Relaxed surfaces of C9Sc7Ta4WF6Na (Cm)

Miller indices refer to the conventional cell with roughly a = 5.5 Å, b = 9.6 Å, c = 13.6 Å, beta = 97.8°. A slab's termination, or an adsorbate's site, needn't be the most stable one. Unless it was free, the lattice is the bulk crystal's, which may come from another functional.

A (001) slab (18 C, 12 F, 2 Na, 14 Sc, 8 Ta and 2 W atoms), relaxed in r2SCAN with the first 24 atoms held:
56
Lattice="5.539 0 0 -0.0103 9.5998 0 0 0 28.3852" pbc="T T F"
Ta 1.85 0.007 12.949
Sc 4.612 1.603 12.895
Ta 1.835 3.2 12.949
Ta 4.615 4.807 12.949
Sc 1.838 6.403 12.895
Ta 4.599 8 12.949
C 2.753 1.592 14.168
C 0.011 3.209 14.168
C 2.767 4.795 14.185
C 5.517 6.392 14.168
C 2.775 8.009 14.168
C -0.008 9.595 14.185
Ta 3.682 0.046 15.403
Ta 0.887 1.632 15.403
W 3.727 3.135 15.374
Ta 0.908 4.846 15.403
Ta 3.651 6.432 15.403
W 0.952 7.935 15.374
C 1.869 0.008 16.693
C 4.606 1.613 16.718
C 1.825 3.184 16.693
C 4.633 4.808 16.693
C 1.832 6.413 16.718
C 4.589 7.984 16.693
Na 3.652 3.225 7.636
F 4.556 1.72 9.006
F 1.922 3.202 9.04
F 4.558 4.701 9.042
F 1.849 0.021 9.145
F 1.842 6.376 9.117
F 4.619 8.001 9.148
Sc 2.771 1.579 10.405
Sc 5.529 3.188 10.409
Sc 2.747 4.832 10.411
Sc 0.009 6.415 10.365
Sc 2.764 7.992 10.356
Sc -0.009 9.597 10.367
C 0.956 1.602 11.571
C 3.671 3.236 11.593
C 0.892 4.77 11.57
C 3.729 6.405 11.571
C 0.891 8.038 11.582
C 3.664 9.564 11.572
Sc -0.004 9.597 17.81
Sc 2.769 1.609 17.913
Sc 5.527 3.216 17.919
Sc 2.759 4.801 17.905
Sc 5.521 6.394 17.922
Sc 2.769 7.996 17.915
F 3.679 3.195 19.126
F 0.908 4.793 19.141
F 0.884 1.485 19.246
F 3.693 6.424 19.153
F 0.864 8.109 19.216
F 3.785 9.59 19.253
Na 5.532 0 20.765

A (13-2) slab (36 C, 24 F, 4 Na, 28 Sc, 16 Ta and 4 W atoms), relaxed in r2SCAN with the first 46 atoms held:
112
Lattice="9.5998 0 0 -1.6077 14.2509 0 0 0 25.399" pbc="T T F"
F 1.499 9.966 10.807
F 8.081 9.999 10.799
F 4.793 10.049 10.943
C 1.621 3.866 10.987
C 4.797 3.879 11.026
C 7.991 3.893 10.989
Sc 0.006 11.559 11.295
Sc 3.18 11.561 11.286
Sc 6.399 11.563 11.305
Sc 0.009 5.248 11.511
Sc 3.207 5.328 11.479
Sc 6.404 5.33 11.484
C 1.593 12.982 11.825
C 4.759 12.987 11.761
C 8.027 12.963 11.769
F 1.524 6.811 11.9
F 8.086 6.844 11.901
F 4.815 6.884 12.018
Ta 1.605 0.326 12.207
Ta 4.798 0.33 12.219
Sc 8.002 0.277 12.231
C 0.011 1.797 12.691
C 3.214 1.776 12.68
C 6.397 1.785 12.708
Ta 7.975 3.237 13.136
Na 4.783 9.075 13.113
W 1.672 3.233 13.213
Ta 4.761 3.245 13.159
F 3.284 10.895 13.42
F 6.302 10.862 13.427
C 0 4.775 13.646
C 3.194 4.789 13.609
C 6.424 4.761 13.608
F -0.004 10.944 13.564
Sc 1.602 12.459 13.926
Sc 4.809 12.455 13.915
Sc 7.983 12.457 13.907
Sc 4.812 6.143 14.132
Sc 1.607 6.226 14.105
Sc 8.01 6.224 14.099
C -0.038 13.882 14.382
C 3.23 13.858 14.39
C 6.396 13.877 14.446
F 3.289 7.74 14.522
F 6.327 7.707 14.521
F 0.018 7.78 14.638
C 0.101 0.323 7.55
Ta 8.101 1.513 8.088
Ta 4.833 1.558 8.145
W 1.476 1.55 8.237
C 3.232 2.955 8.327
C 6.383 2.95 8.323
C -0.003 3.018 8.41
F -0.007 9.204 8.443
F 3.294 9.227 8.382
F 6.292 9.197 8.396
Sc 7.978 10.634 8.731
Sc 4.809 10.73 8.709
Sc 1.594 10.637 8.756
Sc 1.635 4.423 8.884
Sc 4.808 4.38 8.898
Sc 7.982 4.424 8.885
C -0.058 12.02 9.147
C 3.242 12.08 9.138
C 6.387 12.099 9.143
F 3.307 6.012 9.305
F 6.323 5.99 9.308
Na 4.795 7.735 9.255
F 0.002 5.991 9.406
Ta 7.987 13.59 9.541
Sc 1.593 13.587 9.566
Ta 4.799 13.609 9.655
C 1.598 0.882 10.102
C 4.81 0.914 10.077
C 8.012 0.907 10.053
Na -0.028 8.156 10.475
Ta -0.012 2.37 10.624
Ta 3.217 2.363 10.578
W 6.425 2.356 10.652
Ta -0.007 1.21 14.798
Sc 3.218 1.159 14.794
Ta 6.438 1.218 14.821
C 1.617 2.657 15.323
C 4.841 2.721 15.346
C 8.022 2.677 15.335
Ta -0.034 4.191 15.661
Na -0.011 9.948 15.819
Ta 3.173 4.189 15.899
W 6.507 4.121 15.988
F 1.486 11.782 16.082
F 8.075 11.807 16.073
F 4.795 11.901 16.092
C 1.604 5.682 16.209
C 8.039 5.674 16.233
C 4.802 5.706 16.262
Sc -0.019 13.356 16.495
Sc 3.213 13.363 16.536
Sc 6.384 13.36 16.546
Sc 0.008 7.036 16.689
Sc 3.244 7.142 16.657
Sc 6.393 7.097 16.676
C 3.196 0.523 17.042
C 6.364 0.529 17.011
F 1.531 8.492 17.031
F 8.102 8.518 17.016
C 0.044 0.559 17.09
Ta 1.741 1.963 17.266
Ta 4.781 2.114 17.333
F 4.829 8.359 17.307
Sc 7.952 1.976 17.512
C 6.345 3.452 17.742
C 3.167 3.307 17.819

A (101) slab (45 C, 30 F, 5 Na, 35 Sc, 20 Ta and 5 W atoms), relaxed in r2SCAN with the first 56 atoms held:
140
Lattice="9.5909 0 0 0 15.3855 0 0 0 27.0485" pbc="T T F"
F 0 3.544 11.402
F 3.268 3.501 11.545
F 6.323 3.501 11.545
Sc 4.795 1.865 11.648
Sc 1.602 1.943 11.685
Sc 7.989 1.943 11.685
C 3.173 0.422 11.91
C 6.417 0.422 11.91
C 0 0.454 11.905
W 4.795 14.173 12.146
Ta 1.584 14.256 12.055
Ta 8.007 14.256 12.055
C 0 12.719 12.323
C 3.18 12.707 12.309
C 6.411 12.707 12.309
Sc 4.795 11.147 12.504
Ta 1.606 11.195 12.53
Ta 7.985 11.195 12.53
C 3.163 9.526 12.69
C 6.428 9.526 12.69
C 0 9.577 12.65
Sc 1.592 8.055 12.928
Sc 4.795 8.072 12.907
Sc 7.999 8.055 12.928
F 0 6.485 12.984
Na 4.795 4.601 13.113
F 3.285 6.437 13.14
F 6.306 6.437 13.14
F 4.795 2.21 13.832
F 1.527 2.166 13.975
F 8.064 2.166 13.975
Sc 0 0.53 14.077
Sc 3.194 0.608 14.115
Sc 6.397 0.608 14.115
C 1.622 14.473 14.34
C 4.795 14.505 14.334
C 7.969 14.473 14.34
Ta 3.211 12.921 14.485
Ta 6.38 12.921 14.485
W 0 12.838 14.576
C 1.615 11.372 14.739
C 7.976 11.372 14.739
C 4.795 11.384 14.753
Sc 0 9.813 14.934
Ta 3.19 9.861 14.959
Ta 6.401 9.861 14.959
C 1.633 8.191 15.12
C 4.795 8.242 15.08
C 7.958 8.191 15.12
Sc 0 6.737 15.337
F 4.795 5.15 15.413
Sc 3.203 6.721 15.358
Sc 6.388 6.721 15.358
Na 0 3.267 15.542
F 1.511 5.103 15.57
F 8.08 5.103 15.57
C 6.5 15.174 7.528
Sc 4.867 13.754 7.586
C 0.106 15.178 7.617
C 3.15 12.258 7.742
C 0.036 12.214 7.785
C 6.453 12.199 7.812
Ta 1.471 13.654 7.827
Ta 7.99 13.845 7.799
Sc 4.811 10.774 8.043
Sc 1.624 10.685 8.088
Sc 8.003 10.743 8.054
F 3.301 9.097 8.243
F 0.005 9.191 8.207
F 6.288 9.064 8.263
Na 4.873 6.985 8.539
F 4.809 4.733 8.836
Sc 0.004 3.13 9.209
F 1.513 4.696 9.151
F 8.073 4.69 9.171
Sc 6.418 3.262 9.328
Sc 3.178 3.263 9.354
Ta 6.352 0.237 9.484
C 1.652 1.753 9.492
C 4.75 1.806 9.486
C 7.98 1.791 9.483
W 0.032 0.184 9.575
Ta 3.21 0.228 9.788
C 4.793 14.059 9.85
C 1.595 14.017 9.872
C 7.967 14.08 9.863
Ta 3.216 12.527 10.119
Ta 6.367 12.534 10.098
Sc 9.589 12.462 10.126
C 4.795 10.918 10.199
C 1.644 10.853 10.261
C 7.952 10.868 10.262
Sc 0 9.402 10.467
Sc 3.209 9.395 10.496
Sc 6.39 9.402 10.491
Na 0.004 5.905 10.595
F 4.797 7.788 10.603
F 1.525 7.77 10.708
F 8.062 7.774 10.697
F 9.59 0.881 16.255
F 3.285 0.862 16.372
F 6.302 0.861 16.39
Sc 4.792 14.595 16.515
Sc 1.605 14.674 16.543
Sc 7.982 14.676 16.549
C 3.18 13.146 16.747
C 6.397 13.139 16.752
C -0.001 13.187 16.763
W 4.756 11.537 16.939
Ta 1.596 11.607 16.87
Ta 8 11.603 16.889
C 3.183 10.042 17.169
C 6.403 10.043 17.173
C 9.582 10.033 17.155
Ta 1.611 8.42 17.329
Sc 4.798 8.446 17.384
Ta 8.002 8.418 17.429
C 6.448 6.813 17.533
C 3.126 6.854 17.547
C 0.02 6.862 17.563
Na 4.793 2.153 17.741
F 0.002 3.903 17.73
Sc 1.592 5.367 17.718
Sc 4.802 5.422 17.678
Sc 7.995 5.367 17.732
F 3.309 3.921 18.026
F 6.281 3.91 17.996
F 4.793 14.94 18.71
F 1.614 14.866 18.78
F 7.961 14.86 18.761
Sc 3.198 13.34 18.923
Sc 6.37 13.326 18.926
Sc 0.009 13.338 18.951
W 9.48 10.35 19.12
Ta 3.135 10.398 19.189
Ta 6.508 10.362 19.197
C 1.617 11.794 19.229
C 4.756 11.78 19.232
C 7.994 11.857 19.177
C 8.096 9.048 19.548

A (001) slab (9 C, 6 F, 1 Na, 7 Sc, 4 Ta and 1 W atoms), relaxed in r2SCAN with the first 12 atoms held:
28
Lattice="5.539 0 0 -2.7644 4.7999 0 0 0 26.7963" pbc="T T F"
Sc 1.848 3.197 11.306
Ta 4.609 1.6 11.36
Ta -0.914 4.793 11.36
C 0.003 0.005 12.596
C 2.785 1.591 12.579
C -0.011 3.208 12.579
W 0.962 1.665 13.785
Ta 3.661 3.168 13.814
Ta 0.918 4.754 13.814
C 4.6 1.616 15.104
C 1.842 3.187 15.129
C -0.895 4.792 15.104
F 1.843 0.002 7.611
F -0.918 1.598 7.611
F 1.845 3.192 7.592
Sc 2.767 1.605 8.766
Sc 0.01 3.198 8.766
Sc 2.769 4.79 8.769
C 3.667 0.035 10.008
C 0.9 1.557 10.023
C -1.8 3.196 10.008
Sc 0.001 0.002 16.235
Sc 2.772 1.594 16.324
Sc -0.002 3.198 16.324
F 0.874 1.511 17.619
F 3.793 0.016 17.65
F -1.879 3.294 17.65
Na 0.003 0.005 19.269

A (13-4) slab (45 C, 30 F, 5 Na, 35 Sc, 20 Ta and 5 W atoms), relaxed in r2SCAN with the first 56 atoms held:
140
Lattice="9.5998 0 0 -1.6018 16.8767 0 0 0 25.974" pbc="T T F"
C 1.627 8.104 11.932
C 7.997 8.13 11.925
Sc 3.213 9.646 11.945
Sc 6.409 9.65 11.95
F 1.53 11.187 11.885
F 8.092 11.219 11.876
Sc -0.009 0.3 12.039
Sc 6.416 0.301 12.048
C 1.57 1.803 12.048
Sc 3.205 3.413 12.016
Ta 0.001 3.46 11.988
Ta 6.408 3.453 11.978
C 1.6 4.995 12.001
C 4.814 5.002 11.982
C 8.017 4.978 11.978
Ta -0.036 6.523 11.976
Ta 3.178 6.508 11.957
W 6.474 6.528 12.032
C 4.803 8.128 11.965
Sc 0.015 9.58 12.002
F 4.821 11.293 11.974
Sc 3.21 0.308 12.057
C 4.838 1.782 12.063
C 8.004 1.818 12.111
F 3.29 15.541 12.062
F 6.308 15.512 12.079
F 0.002 15.632 12.183
Na 4.789 13.716 12.335
C 3.2 9.795 14.138
C 6.43 9.769 14.145
F 3.295 12.884 14.089
F 6.333 12.853 14.098
Ta 1.611 5.118 14.191
Ta 4.804 5.126 14.201
Sc 8.008 5.078 14.229
C 3.22 6.643 14.191
C 0.017 6.667 14.195
C 6.403 6.66 14.214
W 1.678 8.193 14.245
Ta 4.767 8.188 14.189
Ta 7.981 8.173 14.17
C 0.006 9.794 14.178
Sc 4.818 11.246 14.214
Sc 1.613 11.315 14.163
Sc 8.016 11.312 14.158
F 0.024 12.958 14.187
F 0.095 0.33 14.275
F 3.112 0.3 14.292
Sc 1.619 1.966 14.261
Sc 4.794 1.965 14.252
Sc 8.013 1.973 14.27
C 0.041 3.447 14.276
C 3.207 3.483 14.324
C 6.372 3.468 14.261
F 6.407 0.421 14.396
Na -0.008 15.381 14.548
Sc 3.204 0.194 7.517
C 1.574 1.741 7.527
C 7.984 1.729 7.518
C 4.853 1.755 7.524
C 1.605 4.775 7.484
C 4.812 4.753 7.516
C 7.998 4.764 7.492
Sc -0.037 6.266 7.485
Sc 3.239 6.254 7.487
Sc 6.408 6.255 7.532
F 7.981 7.81 7.471
F 4.833 7.868 7.493
F 3.301 12.496 7.474
F 6.28 12.464 7.482
Sc 1.606 13.999 7.527
Sc 7.98 13.999 7.546
C -0.058 15.455 7.532
Sc 4.812 14.036 7.583
C 3.243 15.464 7.564
C 6.401 15.497 7.577
Ta -0.011 0.219 7.721
Ta 6.412 0.231 7.733
Ta -0.009 3.25 7.727
Ta 3.184 3.229 7.685
F -0.006 12.533 7.689
W 6.418 3.21 7.803
Na 4.763 10.82 8.179
C 6.417 6.444 9.723
C 0.004 6.462 9.711
C 3.19 6.459 9.703
Sc 1.605 7.993 9.75
Sc 8.007 7.983 9.705
F 3.308 9.603 9.686
F 6.315 9.559 9.671
F 1.546 13.904 9.669
F 8.048 13.914 9.695
C 0.039 0.148 9.815
C 6.368 0.153 9.807
Ta 1.617 1.787 9.843
Ta 4.761 1.784 9.842
C 3.208 3.334 9.754
C 6.397 3.341 9.793
C 0.01 3.353 9.774
W 1.645 4.876 9.813
Ta 4.778 4.89 9.809
Ta 8.001 4.889 9.787
Sc 4.801 7.931 9.759
F 0.016 9.638 9.78
F 4.804 13.97 9.8
Sc 0.041 15.544 9.792
Sc 3.149 15.54 9.792
Sc 6.418 15.533 9.823
C 3.197 0.183 9.856
Sc 8.015 1.776 9.871
Na -0.043 11.98 9.91
F 8.096 14.383 16.009
F 4.787 14.313 16.125
W 6.438 9.768 16.195
Ta 6.425 6.739 16.279
Ta 0.002 6.765 16.279
Ta -0.009 9.793 16.258
Ta 3.205 9.799 16.258
Sc 3.229 12.882 16.31
F 1.537 14.288 16.32
C 1.55 5.185 16.445
C 4.803 11.342 16.436
C 7.998 11.335 16.405
C 1.609 11.363 16.381
Sc -0.007 12.829 16.388
F 8.017 2.025 16.521
F 1.605 2.148 16.522
F 4.807 2.156 16.517
Sc 0.005 3.683 16.477
Sc 3.211 3.681 16.482
Sc 6.41 3.671 16.474
C 4.869 5.171 16.474
Sc 3.214 6.741 16.478
C 1.575 8.307 16.496
C 4.868 8.327 16.463
C 8.001 8.303 16.467
Sc 6.395 12.861 16.538
C 8.007 5.221 16.584
Na 6.298 15.865 16.782
F 6.502 14.017 18.113

A (13-2) slab (36 C, 24 F, 4 Na, 28 Sc, 16 Ta and 4 W atoms), relaxed in r2SCAN with the first 47 atoms held:
112
Lattice="9.5998 0 0 -1.6077 14.2509 0 0 0 24.9778" pbc="T T F"
F 4.793 10.049 10.522
C 1.621 3.866 10.566
C 4.797 3.879 10.604
C 7.991 3.893 10.567
Sc 0.006 11.559 10.873
Sc 3.18 11.561 10.865
Sc 6.399 11.563 10.884
Sc 0.009 5.248 11.09
Sc 3.207 5.328 11.057
Sc 6.404 5.33 11.063
C 4.759 12.987 11.34
C 8.027 12.963 11.348
C 1.593 12.982 11.404
F 1.524 6.811 11.479
F 8.086 6.844 11.48
F 4.815 6.884 11.596
Ta 1.605 0.326 11.786
Ta 4.798 0.33 11.797
Sc 8.002 0.277 11.81
C 0.011 1.797 12.27
C 3.214 1.776 12.259
C 6.397 1.785 12.286
Ta 4.761 3.245 12.737
Ta 7.975 3.237 12.714
Na 4.783 9.075 12.691
W 1.672 3.233 12.792
F 3.284 10.895 12.999
F 6.302 10.862 13.006
F -0.004 10.944 13.142
C 0 4.775 13.225
C 3.194 4.789 13.188
C 6.424 4.761 13.186
Sc 1.602 12.459 13.504
Sc 4.809 12.455 13.494
Sc 7.983 12.457 13.485
Sc 4.812 6.143 13.711
Sc 1.607 6.226 13.683
Sc 8.01 6.224 13.678
C -0.038 13.882 13.96
C 3.23 13.858 13.968
C 6.396 13.877 14.025
F 3.289 7.74 14.1
F 6.327 7.707 14.099
F 0.018 7.78 14.217
Ta 0.001 1.226 14.418
Sc 3.205 1.172 14.43
Ta 6.408 1.222 14.406
Ta 4.828 1.562 7.734
Ta 8.027 1.562 7.721
W 1.582 1.634 7.859
C 3.22 2.947 7.922
C 6.416 2.94 7.922
C -0.016 2.969 7.926
F 6.283 9.22 7.95
F 3.305 9.262 7.923
F 0 9.238 7.971
Sc 7.976 10.641 8.299
Sc 1.599 10.674 8.283
Sc 4.812 10.756 8.255
Sc 1.611 4.428 8.461
Sc 4.813 4.384 8.473
Sc 7.998 4.435 8.451
C -0.08 12.055 8.713
C 3.249 12.101 8.709
C 6.408 12.13 8.712
Na 4.791 7.753 8.844
F 3.315 6.022 8.885
F 6.312 5.993 8.877
F 0.003 6.008 8.957
Sc 1.585 13.6 9.132
Ta 4.808 13.616 9.238
Ta 7.978 13.572 9.204
C 1.596 0.888 9.68
C 4.806 0.887 9.665
C 8.009 0.904 9.659
Na -0.01 8.149 10.01
Ta 3.21 2.369 10.147
W 6.421 2.345 10.182
Ta -0.013 2.375 10.195
F 1.549 9.991 10.283
F 8.039 9.991 10.33
C 1.595 2.72 14.885
C 4.825 2.711 14.912
C 7.994 2.702 14.891
Na -0.012 9.955 15.407
Ta -0.058 4.169 15.514
Ta 3.225 4.227 15.491
W 6.458 4.148 15.559
F 1.488 11.769 15.623
F 8.086 11.813 15.632
F 4.814 11.897 15.652
C 1.642 5.737 15.787
C 4.804 5.725 15.816
C 7.971 5.724 15.807
Sc 0.008 13.398 16.123
Sc 3.212 13.359 16.126
Sc 6.394 13.381 16.122
Sc 3.222 7.172 16.24
Sc 0.001 7.039 16.311
Sc 6.393 7.135 16.252
C 0.043 0.539 16.54
C 6.37 0.54 16.531
F 1.516 8.513 16.62
F 8.099 8.535 16.585
C 3.231 0.503 16.671
Ta 1.619 2.122 16.913
Ta 4.756 2.079 16.928
F 4.816 8.366 16.925
Sc 8.017 2.065 17.127
C 3.23 3.386 17.336
C 6.297 3.472 17.3
C 0.126 3.425 17.357

A (101) slab (45 C, 30 F, 5 Na, 35 Sc, 20 Ta and 5 W atoms), relaxed in r2SCAN with the first 56 atoms held:
140
Lattice="9.5909 0 0 0 15.3855 0 0 0 26.8855" pbc="T T F"
F 0 3.544 11.402
F 3.268 3.501 11.545
F 6.323 3.501 11.545
Sc 4.795 1.865 11.648
Sc 1.602 1.943 11.685
Sc 7.989 1.943 11.685
C 3.173 0.422 11.91
C 6.417 0.422 11.91
C 0 0.454 11.905
W 4.795 14.173 12.146
Ta 1.584 14.256 12.055
Ta 8.007 14.256 12.055
C 0 12.719 12.323
C 3.18 12.707 12.309
C 6.411 12.707 12.309
Sc 4.795 11.147 12.504
Ta 1.606 11.195 12.53
Ta 7.985 11.195 12.53
C 3.163 9.526 12.69
C 6.428 9.526 12.69
C 0 9.577 12.65
Sc 1.592 8.055 12.928
Sc 4.795 8.072 12.907
Sc 7.999 8.055 12.928
F 0 6.485 12.984
Na 4.795 4.601 13.113
F 3.285 6.437 13.14
F 6.306 6.437 13.14
F 4.795 2.21 13.832
F 1.527 2.166 13.975
F 8.064 2.166 13.975
Sc 0 0.53 14.077
Sc 3.194 0.608 14.115
Sc 6.397 0.608 14.115
C 1.622 14.473 14.34
C 4.795 14.505 14.334
C 7.969 14.473 14.34
Ta 3.211 12.921 14.485
Ta 6.38 12.921 14.485
W 0 12.838 14.576
C 1.615 11.372 14.739
C 7.976 11.372 14.739
C 4.795 11.384 14.753
Sc 0 9.813 14.934
Ta 3.19 9.861 14.959
Ta 6.401 9.861 14.959
C 1.633 8.191 15.12
C 4.795 8.242 15.08
C 7.958 8.191 15.12
Sc 0 6.737 15.337
F 4.795 5.15 15.413
Sc 3.203 6.721 15.358
Sc 6.388 6.721 15.358
Na 0 3.267 15.542
F 1.511 5.103 15.57
F 8.08 5.103 15.57
Sc 4.795 13.831 7.559
C 3.043 15.183 7.55
C 6.547 15.183 7.55
C 0 12.189 7.74
C 0 15.207 7.689
Ta 1.593 13.799 7.782
Ta 7.997 13.799 7.782
C 3.156 12.19 7.864
C 6.434 12.19 7.864
Sc 1.58 10.73 8.049
Sc 8.011 10.73 8.049
Sc 4.795 10.762 8.04
F 0 9.158 8.243
F 3.327 9.046 8.277
F 6.264 9.046 8.277
Na 4.795 7.018 8.532
F 4.795 4.763 8.864
Sc 0 3.18 9.223
F 1.52 4.725 9.165
F 8.071 4.725 9.165
Sc 3.184 3.281 9.329
Sc 6.406 3.281 9.329
Ta 3.219 0.24 9.495
Ta 6.372 0.24 9.495
C 1.594 1.8 9.502
C 7.996 1.8 9.502
C 4.795 1.86 9.482
W 0 0.238 9.566
C 1.623 14.065 9.868
C 4.795 14.072 9.873
C 7.968 14.065 9.868
Sc 0 12.468 10.091
Ta 3.234 12.508 10.074
Ta 6.357 12.508 10.074
C 4.795 10.918 10.208
C 1.635 10.866 10.263
C 7.956 10.866 10.263
Sc 0 9.407 10.465
Sc 3.196 9.39 10.491
Sc 6.395 9.39 10.491
Na 0 5.933 10.586
F 4.795 7.79 10.619
F 1.533 7.776 10.709
F 8.058 7.776 10.709
F 0 0.886 16.257
F 3.281 0.865 16.402
F 6.31 0.865 16.402
Sc 4.795 14.599 16.518
Sc 1.609 14.685 16.555
Sc 7.982 14.685 16.555
C 3.185 13.144 16.753
C 6.406 13.144 16.753
C 0 13.194 16.752
Ta 1.603 11.623 16.864
Ta 7.988 11.623 16.864
W 4.795 11.527 16.956
C 3.183 10.045 17.155
C 6.408 10.045 17.155
C 0 10.067 17.156
Ta 1.59 8.409 17.351
Sc 4.795 8.443 17.399
Ta 8.001 8.409 17.351
C 0 6.869 17.582
C 3.121 6.854 17.554
C 6.47 6.854 17.554
Na 4.795 2.161 17.736
F 0 3.898 17.727
Sc 1.589 5.362 17.72
Sc 4.795 5.431 17.686
Sc 8.002 5.362 17.72
F 3.312 3.925 18.019
F 6.279 3.925 18.019
F 4.795 14.92 18.729
F 1.623 14.851 18.786
F 7.968 14.851 18.786
Sc 0 13.327 18.932
Sc 3.206 13.321 18.924
Sc 6.384 13.321 18.924
W 0 10.414 19.067
Ta 3.151 10.376 19.169
Ta 6.44 10.376 19.169
C 1.599 11.772 19.195
C 4.795 11.755 19.212
C 7.992 11.772 19.195

A (201) slab (36 C, 24 F, 4 Na, 28 Sc, 16 Ta and 4 W atoms), relaxed in r2SCAN with the first 47 atoms held:
112
Lattice="9.5909 0 0 4.7955 14.2594 0 0 0 24.9758" pbc="T T F"
Sc 4.795 11.844 10.529
Ta 7.985 11.896 10.546
Ta 11.197 11.896 10.546
F 9.591 4.165 10.739
F 3.268 4.146 10.887
F 6.323 4.146 10.887
C 9.591 10.322 10.941
C 6.428 10.278 10.989
C 12.754 10.278 10.989
Sc 1.602 2.635 11.29
Sc 4.795 2.551 11.267
Sc 7.989 2.635 11.29
Sc 4.795 8.883 11.45
Sc 7.999 8.87 11.474
Sc 11.183 8.87 11.474
C 3.173 1.175 11.771
C 6.417 1.175 11.771
C 9.591 1.205 11.76
F 9.591 7.332 11.796
F 3.285 7.312 11.958
F 6.306 7.312 11.958
Na 4.795 5.498 12.244
Ta 6.38 13.93 12.179
Ta 12.802 13.93 12.179
W 9.591 13.864 12.283
C 7.976 12.447 12.693
C 11.206 12.447 12.693
C 4.795 12.461 12.705
Sc 9.591 10.943 13.151
Ta 6.401 10.995 13.168
Ta 12.781 10.995 13.168
F 4.795 3.264 13.36
F 1.527 3.245 13.508
F 8.064 3.245 13.508
C 4.795 9.421 13.562
C 7.958 9.377 13.61
C 11.224 9.377 13.61
Sc 3.194 1.734 13.912
Sc 6.397 1.734 13.912
Sc 9.591 1.65 13.888
Sc 3.203 7.969 14.095
Sc 6.388 7.969 14.095
Sc 9.591 7.981 14.072
C 1.622 0.274 14.393
C 4.795 0.304 14.382
C 7.969 0.274 14.393
F 4.795 6.431 14.418
C 7.846 14.089 7.579
C 11.336 14.089 7.579
C 4.795 14.139 7.703
Sc 9.591 12.763 7.825
Ta 6.393 12.761 8.025
Ta 12.789 12.761 8.025
F 4.795 4.803 8.097
C 4.795 11.172 8.267
F 8.091 4.94 8.366
F 11.091 4.94 8.366
C 7.941 11.221 8.423
C 11.241 11.221 8.423
Sc 9.591 3.432 8.65
Sc 3.203 3.581 8.734
Sc 6.388 3.581 8.734
Sc 6.376 9.778 8.83
Sc 9.591 9.847 8.842
Sc 12.805 9.778 8.83
C 4.795 2.166 9.149
C 1.601 2.125 9.17
C 7.99 2.125 9.17
F 8.104 8.24 9.308
F 11.078 8.24 9.308
F 4.795 8.285 9.318
Ta 3.208 0.604 9.413
Ta 6.383 0.604 9.413
W 9.591 0.592 9.478
Na 9.591 6.375 9.529
C 6.413 13.38 10.044
C 12.769 13.38 10.044
C 9.591 13.386 10.092
F 8.054 6.406 14.627
F 11.128 6.406 14.627
W 4.795 12.996 14.829
Ta 7.982 13.054 14.759
Ta 11.2 13.054 14.759
Na 9.591 4.563 14.899
C 6.404 11.555 15.299
C 9.591 11.56 15.303
C 12.778 11.555 15.299
Sc 4.795 10.043 15.79
Ta 8.001 9.975 15.758
Ta 11.181 9.975 15.758
F 9.591 2.4 16.014
F 3.284 2.424 16.092
F 6.307 2.424 16.092
Na 4.795 4.162 16.148
C 3.117 8.504 16.255
C 6.473 8.504 16.255
C 9.591 8.501 16.255
Sc 1.585 0.837 16.505
Sc 4.795 0.798 16.513
Sc 8.006 0.837 16.505
Sc 8.003 7.047 16.66
Sc 11.179 7.047 16.66
Sc 4.795 7.185 16.706
F 9.591 5.601 16.949
F 3.316 5.669 17.037
F 6.275 5.669 17.037
C 4.795 13.617 17.033
C 7.979 13.624 17.046
C 11.203 13.624 17.046
W 9.591 12.258 17.105
Ta 6.433 12.241 17.222
Ta 12.749 12.241 17.222

A (110) slab (27 C, 18 F, 3 Na, 21 Sc, 12 Ta and 3 W atoms), relaxed in r2SCAN with the first 31 atoms held:
84
Lattice="5.539 0 0 -0.9322 13.5812 0 0 0 28.8061" pbc="T T F"
F 0.885 5.182 11.824
F 0.863 8.501 12.216
Sc 4.598 9.824 12.271
C 2.739 10.98 12.457
Ta 0.918 12.361 12.583
C 0.003 0.005 12.742
Ta 3.682 1.221 12.836
C 1.869 2.497 13.027
Sc 0.002 3.626 13.173
F 3.779 5 13.342
Na -0.015 6.711 13.513
F 3.786 8.321 13.717
Sc 1.838 9.626 13.885
C -0.029 10.823 13.98
Ta 3.677 12.17 14.179
C 1.853 13.381 14.315
W 0.962 0.989 14.531
C 4.6 2.304 14.639
Sc 2.774 3.523 14.766
F 0.877 4.791 14.837
F 0.862 8.109 15.208
Sc 4.62 9.437 15.468
C 2.802 10.604 15.6
Sc 0.916 11.926 15.758
C 4.595 13.189 15.92
Ta 3.661 0.839 16.027
C 1.842 2.143 16.202
Sc 0 3.332 16.358
F 3.66 4.612 16.59
F 3.638 7.931 16.982
Sc 1.834 9.254 17.037
Sc 1.622 10.397 7.553
F 3.232 8.908 7.709
C -0.196 11.561 7.688
C 2.766 0.58 7.98
Ta 3.631 12.883 8.077
C 4.844 3.066 8.232
Ta 0.945 1.774 8.317
Sc 2.894 3.982 8.307
F 1.388 5.514 8.671
F 0.858 8.938 8.932
Sc 4.504 10.132 9.038
Na 2.582 7.252 9.119
C 2.668 11.407 9.162
Ta 0.851 12.681 9.372
C -0.018 0.362 9.559
W 3.7 1.525 9.775
C 1.88 2.839 9.856
Sc 0.062 4.172 9.878
F 3.722 5.3 9.971
F 3.557 8.663 10.551
Sc 1.799 10.014 10.727
C -0.013 11.16 10.82
Sc 3.679 12.487 11.028
C 2.746 0.172 11.137
Ta 0.907 1.418 11.251
C 4.625 2.715 11.414
Sc 2.784 3.901 11.548
C -0.051 10.388 17.243
Ta 3.695 11.792 17.391
C 1.861 13.01 17.531
Ta 0.942 0.662 17.6
C 4.68 1.952 17.778
Sc 2.826 3.072 17.912
F 1.073 4.463 18.011
Na 2.677 6.123 18.163
F 0.929 7.736 18.483
Sc 4.526 8.971 18.725
C 2.696 10.228 18.855
Ta 0.841 11.467 19.044
C 4.624 12.826 19.119
W 3.745 0.431 19.344
C 1.894 1.733 19.367
Sc 0.112 3.104 19.602
F 3.743 4.196 19.585
F 3.34 7.459 19.787
Sc 1.712 8.806 20.12
C -0.021 10.005 20.303
Ta 0.95 0.372 20.542
Sc 3.66 11.391 20.509
C 1.807 12.728 20.554
C 4.799 1.657 20.901
F 1.361 4.184 20.949
Sc 2.924 2.765 21
